Relaxed point defects in CuBr (Pnma)

Each is one defect in a periodic cell, named by the atoms that it adds and removes. Nearby atoms may have rearranged, and its site needn't be the most stable one. Unless it was free, the lattice is the bulk crystal's, which may come from another functional.

One interstitial H atom (Br24Cu24H, charge +1), loosely relaxed in r2SCAN:
49
Lattice="6.6332 4.0005 6.7119 6.6332 -4.0005 -6.7119 0 8.0011 -6.7119" pbc="T T T"
Br 8.157 4.987 -9.56
Cu 3.975 4.942 -9.514
Br 4.479 0.98 -7.393
Cu 7.303 5.095 -7.259
Br 4.916 4.794 -7.199
Cu 7.849 0.969 -6.959
Cu 5.888 6.937 -6.283
Cu 12.59 7.026 -6.271
Cu 5.948 -0.554 -6.214
Cu 5.957 2.485 -6.225
Br 8.394 7.036 -6.195
Br 8.408 -1.208 -6.101
Br 8.4 3.161 -6.139
Br 1.802 6.931 -6.141
H 6.584 0.965 -5.846
Br 5.089 -1.028 -3.867
Br 5.082 2.955 -3.889
Br 11.7 3.001 -3.942
Br 5.081 6.982 -3.906
Br 11.704 7.016 -3.942
Cu 2.645 3.001 -3.807
Cu 9.271 2.972 -3.779
Cu 2.629 6.981 -3.79
Cu 9.219 7.005 -3.844
Cu 9.331 -0.989 -3.733
Cu 10.562 5.033 -3.046
Br 1.533 0.985 -2.862
Cu 3.989 0.967 -2.864
Cu 3.99 5.003 -2.916
Cu 3.995 8.985 -2.908
Br 8.191 0.991 -2.818
Cu 10.686 1.006 -2.799
Br 8.095 4.994 -2.843
Br 8.167 8.996 -2.797
Br 1.523 4.974 -2.696
Cu 0.729 0.847 -0.566
Br 4.818 4.974 -0.552
Br 4.835 9.033 -0.556
Br 4.814 0.962 -0.516
Cu 7.249 0.994 -0.465
Br 11.595 1.176 -0.473
Cu 7.285 9.001 -0.451
Cu 7.302 4.985 -0.436
Cu 5.902 6.988 0.409
Cu 5.94 2.993 0.46
Br 8.37 2.968 0.562
Br 8.347 7.009 0.585
Br 5.111 3.011 2.837
Cu 9.278 2.96 2.915

One interstitial H atom (Br24Cu24H, charge -1), relaxed in r2SCAN:
49
Lattice="6.6332 4.0005 6.7119 6.6332 -4.0005 -6.7119 0 8.0011 -6.7119" pbc="T T T"
Cu 4.18 4.988 -9.509
Br 7.382 4.938 -9.319
Br 4.863 1.048 -7.324
Cu 7.301 1.032 -7.192
Br 4.685 5.021 -7.059
Cu 7.319 4.967 -6.93
Cu 5.899 -0.997 -6.343
Cu 12.524 6.993 -6.343
Br 8.343 -0.99 -6.17
Cu 5.906 3.022 -6.199
Br 1.702 7.02 -6.16
Cu 5.959 6.961 -6.213
Br 8.406 2.944 -6.064
Br 8.472 6.986 -6.118
H 3.396 9.125 -4.469
Br 5.006 -0.956 -3.998
Br 11.771 2.952 -3.951
Br 11.624 6.92 -4.016
Br 5.169 3.046 -3.857
Cu 2.473 7.803 -3.945
Cu 9.039 -1.648 -3.83
Br 5.625 6.937 -3.778
Cu 9.406 2.669 -3.73
Cu 2.802 3.263 -3.743
Cu 9.209 6.932 -3.682
Cu 4.413 9.073 -3.191
Cu 3.767 5.772 -3.075
Cu 10.479 0.299 -3.036
Cu 10.632 4.878 -2.983
Cu 4.063 1.089 -2.922
Br 8.208 0.749 -2.806
Br 1.654 1.157 -2.776
Br 8.241 4.818 -2.767
Br 1.561 5.143 -2.834
Br 8.331 9.019 -2.722
Br 4.841 8.991 -0.72
Br 11.458 0.991 -0.64
Br 4.856 4.982 -0.61
Cu 0.637 1.007 -0.506
Br 4.927 0.979 -0.545
Cu 7.365 0.993 -0.373
Cu 7.306 4.98 -0.446
Cu 7.292 8.955 -0.425
Cu 5.957 3.018 0.438
Cu 5.901 6.972 0.401
Br 8.502 2.989 0.498
Br 8.384 6.986 0.598
Br 5.688 3.131 2.867
Cu 9.211 3.084 2.921

One interstitial H atom (Br24Cu24H, atomic moments summing to 0.9 μB), relaxed in r2SCAN:
49
Lattice="6.6332 4.0005 6.7119 6.6332 -4.0005 -6.7119 0 8.0011 -6.7119" pbc="T T T"
Cu 4.021 4.978 -9.58
Br 7.691 4.816 -9.388
Br 4.813 0.984 -7.272
Cu 7.25 0.997 -7.263
Br 4.757 4.995 -7.187
Cu 7.246 4.927 -7.005
Cu 5.952 -1.005 -6.285
Cu 5.959 6.981 -6.269
Cu 12.595 7.015 -6.262
Br 8.4 -0.987 -6.187
Cu 5.864 2.955 -6.21
Br 8.362 2.921 -6.098
Br 1.783 7.011 -6.128
Br 8.411 6.954 -6.129
H 3.384 9.343 -4.276
Br 11.646 6.939 -3.951
Br 5.094 -1.025 -3.932
Br 5.096 3.049 -3.864
Br 11.735 2.978 -3.919
Br 5.176 6.964 -3.888
Cu 2.826 7.715 -3.928
Cu 9.005 -1.426 -3.78
Cu 9.336 2.841 -3.793
Cu 2.651 3.109 -3.735
Cu 9.22 6.954 -3.728
Cu 4.474 9.355 -3.057
Cu 10.561 0.604 -3.039
Cu 4.064 1.003 -2.979
Cu 10.574 4.919 -2.922
Cu 3.866 5.201 -2.882
Br 8.223 0.803 -2.822
Br 1.658 1.04 -2.763
Br 8.148 4.897 -2.816
Br 1.503 5.063 -2.844
Br 8.206 8.993 -2.778
Br 4.871 9.036 -0.66
Br 4.896 0.999 -0.558
Br 11.505 0.985 -0.612
Br 4.856 5.012 -0.565
Cu 0.678 0.987 -0.453
Cu 7.317 5.007 -0.467
Cu 7.331 0.965 -0.432
Cu 7.314 8.97 -0.426
Cu 6.021 3 0.367
Br 8.508 2.969 0.472
Cu 5.958 7 0.459
Br 8.41 6.986 0.574
Br 5.636 3.251 2.79
Cu 9.277 3.002 2.875
